Relaxed crystal structures

LaPd4Au7Hg (Imm2), relaxed in r2SCAN:
{"group": "Imm2", "cell": {"a": 9.233, "b": 5.672, "c": 9.252}, "sites": [["La", "2a", 0, 0, 0], ["Pd", "8e", 0.2502, 0.2508, 0.2638], ["Hg", "2a", 0, 0, 0.3573], ["Au", "2a", 0, 0, 0.67], ["Au", "4c", 0.3383, 0, 0.0146], ["Au", "2b", 0, 0.5, 0.7921], ["Au", "2b", 0, 0.5, 0.2328], ["Au", "4c", 0.287, 0, 0.514]]}

LaPd3Au9 (C2/m), relaxed in r2SCAN:
{"group": "C2/m", "cell": {"a": 5.659, "b": 13.03, "c": 7.202, "beta": 114.22}, "sites": [["La", "2a", 0, 0, 0], ["Au", "2c", 0, 0, 0.5], ["Pd", "2d", 0, 0.5, 0.5], ["Pd", "4e", 0.25, 0.25, 0], ["Au", "8j", 0.1833, 0.1728, 0.3389], ["Au", "8j", 0.3932, 0.1091, 0.7845]]}
